Relaxed point defects in Ca6ThO8 (Fm-3m)

Each is one defect in a periodic cell, named by the atoms that it adds and removes. Nearby atoms may have rearranged, and its site needn't be the most stable one. Unless it was free, the lattice is the bulk crystal's, which may come from another functional.

Th in place of one O atom (Ca24O31Th5, charge -4), loosely relaxed in r2SCAN:
60
Lattice="0 9.7574 0 -9.7574 0 0 0 0 9.7574" pbc="T T T"
O -2.237 0.004 0.002
O -2.62 4.929 0.014
O -4.829 7.135 0.013
Ca -2.411 7.345 0.041
O -9.753 7.521 0.002
Th -9.657 0.102 0.1
Th -4.926 4.831 0.073
Th -7.921 1.832 1.895
Ca -4.908 2.342 2.344
Ca -7.416 4.851 2.345
O -4.779 4.98 2.327
O -2.621 2.44 2.44
O -7.318 7.14 2.439
O -0.161 9.601 2.392
Ca -0.456 2.787 2.511
Ca -2.523 4.95 2.508
Ca -4.806 7.234 2.508
O -2.44 7.318 2.478
Ca -0.013 7.345 2.473
Ca -6.964 9.305 2.497
Ca -2.414 9.745 2.472
O -0.213 5.101 2.582
O -4.657 9.546 2.579
Th -4.918 0.07 4.836
Th -9.687 4.841 4.837
O -2.612 0.01 4.944
Ca -7.456 2.301 4.869
Ca -2.5 2.491 4.919
O -2.265 4.939 4.933
O -9.749 7.148 4.943
Ca -7.267 7.259 4.918
Ca -2.402 7.358 4.921
O -4.82 7.494 4.933
O -4.78 2.322 4.979
O -0.212 2.59 5.04
O -7.436 4.978 4.979
O -7.169 9.545 5.035
O -4.829 0.008 7.139
O -9.75 4.929 7.14
O -7.327 2.43 7.162
Ca -4.832 2.503 7.243
Ca -7.257 4.924 7.243
Ca -2.412 0.031 7.346
O -2.448 2.473 7.313
Ca -0.04 2.465 7.327
Ca -9.727 7.346 7.345
O -7.285 7.31 7.312
Ca -7.292 9.716 7.322
Ca -2.402 4.915 7.361
O -2.409 7.35 7.354
Ca -4.844 7.355 7.361
O -9.744 0.012 7.524
O -4.823 4.934 7.499
Ca -7.116 2.628 9.356
O -4.723 2.57 9.547
O -7.186 5.028 9.544
O -0.2 2.405 9.622
O -7.353 9.554 9.618
Ca -2.472 2.434 9.719
Ca -7.326 7.279 9.717

Th in place of one O atom (Ca24O31Th5, charge +3, atomic moments summing to 0.5 μB), loosely relaxed in r2SCAN:
60
Lattice="0 9.7574 0 -9.7574 0 0 0 0 9.7574" pbc="T T T"
Th -4.92 4.837 0.031
O -2.55 4.826 0.045
O -4.932 7.207 0.045
Th -9.68 0.077 0.139
O -4.916 2.429 0.069
Ca -2.392 2.38 0.131
O -7.328 4.841 0.069
Ca -0.083 4.763 0.143
Ca -2.452 7.305 0.06
Ca -7.377 7.365 0.13
O -0.034 7.396 0.059
Ca -4.994 9.674 0.142
O -2.361 9.724 0.06
O -4.98 4.777 2.27
O -0.183 9.574 2.42
Ca -4.891 2.357 2.491
O -2.648 2.388 2.477
Ca -7.4 4.866 2.491
O -0.076 4.991 2.497
O -7.369 7.11 2.477
O -2.533 7.225 2.477
Ca -0.042 7.292 2.534
O -4.766 9.681 2.496
Ca -2.465 9.715 2.535
Ca -2.528 4.785 2.56
Ca -4.973 7.23 2.56
Th -8.665 1.093 3.711
Th -0.014 4.774 4.826
Th -4.983 9.744 4.826
Ca -2.411 2.322 4.853
O -2.267 4.8 4.918
O -0.098 7.053 4.923
Ca -7.436 7.346 4.852
Ca -2.49 7.267 4.898
O -4.957 7.491 4.918
O -2.704 9.659 4.924
O -4.606 2.188 5.027
O -0.109 2.406 4.992
O -7.569 5.152 5.028
O -7.35 9.649 4.991
Ca -6.211 3.546 5.353
Ca -0.005 2.367 7.297
O -7.218 2.539 7.326
Ca -2.502 4.811 7.264
O -0.068 4.853 7.307
Ca -4.947 7.255 7.264
Ca -0.059 7.353 7.3
O -4.905 9.689 7.307
Ca -2.406 9.698 7.301
Ca -7.392 9.752 7.296
O -2.437 2.379 7.399
O -7.378 7.321 7.399
O -2.5 7.258 7.363
Ca -4.75 2.266 7.478
O -4.987 4.77 7.512
Ca -7.491 5.009 7.478
O -0.025 9.733 7.629
O -0.02 2.389 9.569
O -7.368 9.737 9.568
Ca -7.37 2.387 9.704

Th in place of one O atom (Ca24O31Th5, charge +5, atomic moments summing to 0.2 μB), loosely relaxed in r2SCAN:
60
Lattice="0 9.7574 0 -9.7574 0 0 0 0 9.7574" pbc="T T T"
O -2.259 0.029 0.044
O -4.904 2.468 0.026
O -7.29 4.853 0.026
Th -4.868 4.89 0.026
O -2.46 4.873 0.034
O -4.884 7.298 0.034
O -9.728 7.498 0.044
Ca -2.423 2.439 0.105
Ca -7.319 7.334 0.105
Ca -2.411 7.347 0.057
Ca -5.007 0 0.162
Ca -0.001 4.75 0.162
Th -9.65 0.107 0.266
O -4.904 4.852 2.241
Ca -2.494 0.037 2.448
Ca -9.72 7.262 2.448
O -2.657 2.446 2.486
Ca -4.873 2.464 2.499
Ca -2.494 4.834 2.501
Ca -7.293 4.884 2.5
O -0.022 4.992 2.512
O -7.311 7.099 2.486
Ca -4.923 7.262 2.502
O -2.493 7.264 2.475
O -0.193 9.564 2.523
O -4.764 9.735 2.513
Th -9.691 0.065 4.782
Th -0.014 4.766 4.809
Th -4.991 9.742 4.809
O -2.385 0.017 4.898
O -4.912 2.208 4.915
Ca -2.562 2.506 4.861
O -7.549 4.846 4.915
O -2.226 4.868 4.902
Ca -7.251 7.195 4.861
Ca -2.523 7.235 4.883
O -9.74 7.372 4.898
O -4.889 7.531 4.902
Ca -7.225 2.533 5.044
O -7.379 0.026 5.061
O -9.732 2.378 5.06
O -0.01 4.887 7.225
O -4.871 9.749 7.225
O -9.753 0.005 7.252
Ca -4.84 2.467 7.312
O -2.464 2.454 7.345
Ca -7.292 4.918 7.313
Ca -2.472 4.888 7.297
O -7.304 7.294 7.344
Ca -4.871 7.288 7.298
O -2.446 7.312 7.349
Ca -2.455 0.001 7.377
O -7.279 2.479 7.353
Ca -0.054 2.466 7.379
Ca 0 7.302 7.377
Ca -7.292 9.704 7.379
O -4.874 4.885 7.568
O -7.391 0.03 9.654
O -9.728 2.366 9.654
Ca -7.31 2.448 9.679

Th in place of one O atom (Ca24O31Th5, charge -1, atomic moments summing to 0.5 μB), loosely relaxed in r2SCAN:
60
Lattice="0 9.7574 0 -9.7574 0 0 0 0 9.7574" pbc="T T T"
O -2.332 0.015 0
Th -0.005 0.001 0
Ca -2.418 2.479 0.011
O -7.158 4.866 0.004
Th -4.869 4.879 0
O -4.912 7.216 0.008
Ca -2.45 7.313 0
O -0.016 7.488 0.004
Th -4.92 9.747 0.003
O -4.901 4.869 2.287
O -0.009 9.752 2.263
Ca -2.453 4.88 2.437
Ca -0.024 7.305 2.445
Ca -0.024 2.444 2.454
O -7.382 2.497 2.501
Ca -4.916 2.475 2.466
O -2.443 2.459 2.455
Ca -7.325 4.878 2.464
O -7.376 7.262 2.494
Ca -4.905 7.275 2.478
O -2.444 7.3 2.462
O -4.895 9.752 2.535
Ca -2.431 9.753 2.458
Ca -7.392 0.002 2.554
O -0.024 4.876 2.596
Th -4.871 0 4.878
O -2.59 0.015 4.877
O -4.885 2.288 4.866
Ca -2.458 2.447 4.88
Ca -7.323 2.47 4.876
O -0.03 2.59 4.883
O -7.482 4.882 4.876
O -2.295 4.877 4.879
Th -0.014 4.879 4.878
O -0.026 7.166 4.878
Ca -7.328 7.29 4.878
Ca -2.457 7.312 4.878
O -4.909 7.47 4.891
O -7.152 9.747 4.883
Ca -7.4 -0.001 7.196
O -4.889 0.02 7.225
O -7.377 2.504 7.249
O -0.029 4.873 7.161
O -2.451 2.447 7.31
Ca -4.926 2.486 7.276
Ca -0.025 2.451 7.308
Ca -7.321 4.88 7.289
Ca -2.458 4.878 7.316
O -7.385 7.26 7.262
Ca -4.911 7.289 7.29
O -2.442 7.299 7.293
Ca -0.028 7.297 7.319
Ca -2.422 9.741 7.288
O -4.89 4.891 7.47
O 0 9.756 7.497
O -4.879 2.529 9.741
O -9.748 2.267 9.755
Ca -7.388 2.556 9.755
O -2.581 4.89 9.75
Ca -7.4 7.189 9.755

Th in place of one O atom (Ca24O31Th5, charge -5, atomic moments summing to 1.5 μB), loosely relaxed in r2SCAN:
60
Lattice="0 9.7574 0 -9.7574 0 0 0 0 9.7574" pbc="T T T"
O -4.919 2.215 0.026
O -7.542 4.838 0.026
Ca -7.343 2.414 0.058
Ca -2.549 2.42 0.072
Ca -0.066 4.743 0.121
Th -4.947 4.81 0.053
O -2.36 4.806 0.057
Ca -7.338 7.208 0.072
Ca -2.549 7.209 0.069
O -4.952 7.397 0.057
O -0.057 7.354 0.065
Ca -5.014 9.69 0.122
O -2.403 9.7 0.065
Th -9.688 0.069 0.17
Ca -4.951 2.413 2.448
Ca -7.343 4.807 2.447
Ca -2.55 4.792 2.444
Ca -4.965 7.208 2.443
O -2.631 2.347 2.52
O -0.124 5.036 2.516
O -7.411 7.127 2.519
O -2.476 7.282 2.542
Ca -0.026 7.282 2.516
O -4.72 9.633 2.517
O -0.192 9.565 2.476
Ca -2.475 9.731 2.517
O -4.919 4.838 2.652
Th -8.619 1.139 3.721
Th -5.065 0.07 4.795
Th -9.688 4.692 4.795
Ca -2.472 2.344 4.892
Ca -5.018 4.739 4.928
O -2.399 4.798 4.922
O -0.076 6.982 4.94
Ca -7.414 7.285 4.891
Ca -2.491 7.266 4.917
O -4.959 7.359 4.922
O -2.775 9.682 4.942
O -4.719 2.347 4.989
O -7.41 5.039 4.989
O -0.188 2.381 5.058
O -7.376 9.568 5.057
O -4.951 4.806 7.218
O -2.475 2.325 7.34
Ca -0.026 2.348 7.34
O -0.058 4.798 7.264
O -7.433 7.283 7.339
O -2.459 7.298 7.324
Ca -7.411 9.732 7.34
O -4.959 9.7 7.264
Ca -4.966 2.42 7.414
Ca -7.337 4.792 7.414
Ca -2.549 4.796 7.411
Ca -4.962 7.209 7.412
Ca -0.051 7.265 7.359
Ca -2.492 9.707 7.359
O -7.41 2.347 7.496
O -0.076 9.681 7.64
O -0.125 2.348 9.584
O -7.409 9.633 9.584

Th in place of one Ca atom (Ca23O32Th5, charge +2), loosely relaxed in r2SCAN:
60
Lattice="0 9.7574 0 -9.7574 0 0 0 0 9.7574" pbc="T T T"
O -4.88 2.575 0.015
O -2.595 4.848 0.028
O -7.159 4.852 0.025
O -4.878 7.156 0.006
O 0 7.437 0.019
O -0.002 2.265 0.092
O -0.004 0.102 2.254
O -4.879 4.861 2.297
Th -9.751 2.439 2.431
O -7.386 2.442 2.436
Ca -4.877 2.439 2.435
O -2.365 2.441 2.438
O -7.328 7.319 2.434
Ca -4.878 7.32 2.433
O -2.428 7.319 2.434
Ca 0 7.313 2.432
Ca -7.248 9.703 2.391
Ca -2.513 9.702 2.394
Ca -7.241 4.934 2.485
Ca -2.514 4.935 2.48
O -4.881 0.02 2.575
O -0.004 4.78 2.617
O -7.16 0.03 4.844
O -2.596 0.029 4.845
O 0.001 2.617 4.773
O -0.001 7.201 4.849
Th -4.878 0.002 4.873
O -4.879 2.303 4.854
Ca -7.247 2.483 4.931
Ca -2.514 2.484 4.932
O -7.489 4.888 4.883
O -2.264 4.886 4.885
Ca -7.31 7.347 4.885
Ca -2.449 7.347 4.886
O -4.879 7.482 4.861
Th -9.753 4.956 4.953
O -4.878 0.013 7.146
O 0 4.855 7.195
O -7.327 2.44 7.316
Ca -4.878 2.441 7.312
O -2.429 2.44 7.315
Ca 0.001 2.441 7.318
Ca -7.308 4.891 7.344
Ca -2.45 4.892 7.344
O -7.332 7.319 7.313
Ca -4.879 7.318 7.312
O -2.425 7.319 7.313
Ca 0 7.318 7.312
Ca -7.306 9.746 7.287
Ca -2.449 9.746 7.287
O 0.001 0.024 7.437
O -4.879 4.868 7.482
Ca -7.245 2.394 9.7
Ca -2.514 2.395 9.699
Ca -7.309 7.287 9.741
Ca -2.451 7.293 9.74
O -2.265 9.748 9.745
Th 0.001 9.684 9.681
O -7.491 9.75 9.745
Th -4.877 4.878 9.755

Th in place of one Ca atom (Ca23O32Th5, charge +1, atomic moments summing to 0.5 μB), loosely relaxed in r2SCAN:
60
Lattice="0 9.7574 0 -9.7574 0 0 0 0 9.7574" pbc="T T T"
O -7.166 4.862 0.012
Th -4.881 4.869 0.011
O -2.594 4.857 0.018
O -4.877 7.152 0
O -9.755 7.436 0.006
O -9.756 2.258 0.084
O -0.001 0.089 2.248
O -4.872 4.886 2.303
O -7.365 2.447 2.43
Ca -4.878 2.44 2.435
O -2.391 2.433 2.444
Th 0 2.432 2.426
O -7.329 7.32 2.433
Ca -4.878 7.32 2.434
O -2.428 7.317 2.435
Ca 0 7.312 2.433
Ca -7.26 9.711 2.4
Ca -2.502 9.713 2.398
Ca -7.251 4.924 2.476
Ca -2.499 4.926 2.471
O 0 4.784 2.628
O -4.885 9.752 2.568
O -0.001 2.627 4.777
O -7.162 0.022 4.853
Th -4.875 0.01 4.861
O -2.591 0.018 4.859
O -4.884 2.31 4.88
Ca -7.256 2.474 4.924
Ca -2.505 2.478 4.922
O -7.484 4.887 4.89
O -2.273 4.891 4.885
O -0.003 7.207 4.863
Ca -7.305 7.345 4.879
Ca -2.455 7.343 4.88
O -4.88 7.485 4.868
Th 0.001 4.962 4.955
O -4.879 0.008 7.14
O -9.755 4.866 7.198
O -7.33 2.441 7.314
Ca -4.878 2.441 7.313
O -2.427 2.44 7.317
Ca 0 2.441 7.314
Ca -7.302 4.888 7.339
Ca -2.454 4.888 7.342
O -7.327 7.322 7.311
Ca -4.878 7.319 7.312
O -2.431 7.317 7.316
Ca 0 7.318 7.312
Ca -7.303 9.751 7.287
Ca -2.455 9.75 7.288
O -0.002 0.015 7.438
O -4.878 4.872 7.489
Ca -7.252 2.4 9.71
Ca -2.501 2.403 9.708
O -4.873 2.57 9.747
Ca -7.302 7.293 9.747
Ca -2.454 7.293 9.747
O -7.483 9.746 9.743
O -2.274 9.749 9.737
Th 0 9.686 9.686

One interstitial Ca atom (Ca49O64Th8, charge +2), relaxed in r2SCAN:
121
Lattice="-9.7574 0 9.7574 0 9.7574 9.7574 -9.7574 9.7574 0" pbc="T T T"
Th 0 0 0
Ca -2.431 2.431 0.012
Ca -7.327 7.326 0.012
O -4.878 4.877 2.235
O -9.756 9.756 2.285
Ca -2.431 0.011 2.431
Ca -4.879 2.44 2.44
O -2.44 2.439 2.44
Ca -0.012 2.431 2.431
Ca -7.318 4.878 2.44
Ca -2.44 4.879 2.44
Ca -9.746 7.326 2.431
O -7.317 7.317 2.439
Ca -4.879 7.318 2.44
Ca -7.326 9.745 2.431
O -4.878 2.234 4.878
Ca -7.318 2.439 4.879
Ca -2.44 2.44 4.879
O -7.523 4.88 4.88
O -2.235 4.878 4.878
O -9.761 7.149 4.878
Ca -7.318 7.317 4.879
Ca -2.44 7.318 4.879
Ca -12.122 7.393 4.879
O -4.88 7.523 4.88
O -12.365 9.754 4.881
O -7.15 9.76 4.878
Ca -7.393 12.122 4.879
O -9.755 12.365 4.881
O -9.761 4.877 7.15
O -14.635 9.752 7.151
O -4.877 9.76 7.15
O -9.753 14.635 7.151
Ca -7.327 0.011 7.327
Ca -9.746 2.431 7.326
O -7.317 2.439 7.317
Ca -4.879 2.439 7.318
Ca -7.318 4.878 7.318
Ca -2.44 4.879 7.318
O -12.191 7.323 7.323
Ca -9.746 7.326 7.327
O -7.319 7.318 7.319
Ca -4.879 7.317 7.318
O -2.439 7.317 7.317
Ca -0.012 7.326 7.327
Ca -7.327 9.746 7.327
Ca -2.431 9.746 7.326
Ca -12.189 9.769 7.327
O -12.198 12.198 7.319
Ca -9.769 12.188 7.327
O -7.323 12.191 7.323
Ca -12.122 4.879 7.393
Ca -14.636 7.392 7.393
Ca -4.879 12.122 7.393
Ca -7.393 14.635 7.393
O -4.88 4.88 7.523
O -9.759 9.758 7.473
Ca -7.326 2.431 9.746
Ca -7.327 7.326 9.746
Ca -2.431 7.326 9.746
Ca -12.189 12.188 9.746
O -9.756 2.285 9.756
O -12.365 4.88 9.755
O -7.15 4.877 9.761
O -4.878 7.149 9.761
O -14.635 7.151 9.753
Ca -12.189 7.326 9.769
O -9.759 7.472 9.759
O -17.23 9.758 9.759
O -12.043 9.756 9.757
Th -9.758 9.757 9.758
O -7.473 9.759 9.759
O -2.285 9.756 9.756
O -9.757 12.042 9.757
Ca -7.327 12.188 9.769
O -14.637 12.364 9.762
O -4.881 12.365 9.755
Th -14.636 14.635 9.796
O -12.364 14.637 9.762
O -7.151 14.635 9.753
O -9.759 17.23 9.759
O -9.757 9.756 12.043
Ca -7.393 4.878 12.122
Ca -4.879 7.393 12.122
Ca -14.637 12.122 12.123
Ca -12.123 14.636 12.123
O -12.198 7.318 12.199
Ca -9.769 7.326 12.189
O -7.323 7.323 12.191
Ca -12.189 9.746 12.189
Ca -7.327 9.769 12.189
O -17.081 12.192 12.193
O -12.192 12.191 12.192
Ca -9.746 12.188 12.189
O -7.319 12.198 12.199
O -14.637 14.636 12.207
O -12.192 17.081 12.192
O -9.755 4.88 12.366
O -14.638 9.762 12.364
O -4.881 9.754 12.366
O -9.763 14.637 12.364
O -9.753 7.15 14.635
Ca -7.392 7.392 14.636
Th -14.636 9.796 14.636
O -12.364 9.762 14.637
O -7.151 9.752 14.635
Ca -12.123 12.122 14.637
O -14.636 12.207 14.636
O -9.763 12.364 14.637
Th -19.477 14.636 14.637
O -17.065 14.636 14.636
Ca -14.636 14.636 14.636
O -12.207 14.637 14.636
Th -9.796 14.636 14.636
O -14.636 17.065 14.636
Th -14.637 19.476 14.637
O -12.193 12.192 17.081
O -14.636 14.636 17.065
O -17.081 17.08 17.081
O -9.759 9.758 17.23
Th -14.637 14.636 19.477

Ca in place of one Th atom (Ca49O64Th7, charge -2), relaxed in r2SCAN:
120
Lattice="-9.7574 0 9.7574 0 9.7574 9.7574 -9.7574 9.7574 0" pbc="T T T"
Ca -0.001 0 0.001
Ca -2.364 2.363 0.001
Th -4.879 4.879 0.001
Ca -7.395 7.395 0.001
O -4.878 4.878 2.283
O -9.757 9.757 2.305
Ca -2.363 0 2.364
O -2.447 2.446 2.447
Ca -0.001 2.364 2.364
O -7.31 7.31 2.447
Ca -9.758 7.394 2.364
Ca -7.396 9.758 2.365
Th -4.88 0.001 4.88
O -4.878 2.283 4.878
Th -9.758 4.879 4.88
O -7.476 4.88 4.881
O -2.283 4.878 4.878
Th -0.001 4.879 4.88
O -9.757 7.163 4.899
Ca -12.186 7.33 4.867
Ca -7.331 7.33 4.866
O -4.881 7.476 4.881
O -12.353 9.758 4.901
O -7.163 9.756 4.899
Th -4.879 9.758 4.879
Ca -12.186 12.185 4.866
Ca -7.331 12.186 4.867
O -9.759 12.353 4.901
O -9.757 4.898 7.163
O -14.615 9.757 7.163
O -4.899 9.756 7.163
O -9.757 14.615 7.163
O -7.31 2.447 7.31
Ca -12.186 4.866 7.331
Ca -7.331 4.866 7.33
Ca -14.65 7.33 7.331
O -12.194 7.32 7.321
Ca -9.758 7.316 7.317
O -7.322 7.322 7.323
Ca -4.867 7.33 7.33
O -2.447 7.31 7.31
Ca -12.2 9.758 7.317
Ca -7.316 9.758 7.317
Ca -14.65 12.185 7.331
O -12.195 12.195 7.322
Ca -9.758 12.199 7.317
O -7.321 12.194 7.321
Ca -4.866 12.185 7.331
Ca -12.186 14.649 7.331
Ca -7.331 14.65 7.331
Ca -7.395 0.001 7.396
Ca -9.758 2.363 7.395
Ca -0.001 7.395 7.396
Ca -2.364 9.758 7.395
O -4.881 4.88 7.476
O -9.759 9.759 7.481
O -9.757 2.305 9.757
Ca -7.395 2.364 9.758
O -12.353 4.9 9.759
O -7.163 4.898 9.757
Th -4.879 4.879 9.758
O -14.615 7.163 9.757
O -4.899 7.163 9.757
Ca -12.2 7.316 9.758
Ca -7.316 7.316 9.758
Ca -2.365 7.395 9.758
O -9.759 7.48 9.759
O -17.211 9.759 9.759
O -12.036 9.757 9.757
Th -9.758 9.758 9.758
O -7.48 9.759 9.759
O -2.305 9.757 9.757
O -9.757 12.036 9.757
Ca -12.2 12.2 9.758
Ca -7.317 12.199 9.758
O -14.617 12.352 9.76
O -4.901 12.353 9.759
O -12.353 14.617 9.76
O -7.163 14.615 9.757
O -9.759 17.211 9.759
O -9.757 9.757 12.036
O -14.636 14.635 12.04
Ca -12.186 4.866 12.186
Ca -7.33 4.866 12.186
Ca -14.65 7.33 12.186
O -12.195 7.322 12.195
Ca -9.758 7.316 12.2
O -7.321 7.321 12.194
Ca -4.867 7.33 12.186
Ca -12.2 9.758 12.2
Ca -7.317 9.758 12.2
O -17.069 12.206 12.206
Ca -14.65 12.185 12.186
O -12.194 12.194 12.194
Ca -9.758 12.2 12.2
O -7.322 12.195 12.195
Ca -4.866 12.185 12.186
Ca -12.186 14.649 12.186
Ca -7.33 14.649 12.186
O -12.206 17.068 12.206
O -9.759 4.901 12.353
O -14.617 9.759 12.353
O -4.901 9.758 12.353
O -9.76 14.617 12.353
O -9.757 7.163 14.615
Ca -12.186 7.33 14.65
O -12.353 9.759 14.617
O -7.163 9.757 14.615
O -14.636 12.04 14.636
Ca -12.186 12.185 14.65
Ca -7.33 12.185 14.65
O -9.76 12.352 14.617
O -17.234 14.638 14.639
O -12.04 14.635 14.636
O -14.638 17.233 14.638
Ca -7.331 7.33 14.651
O -12.206 12.205 17.069
O -17.07 17.069 17.07
O -9.759 9.759 17.211
O -14.638 14.638 17.234
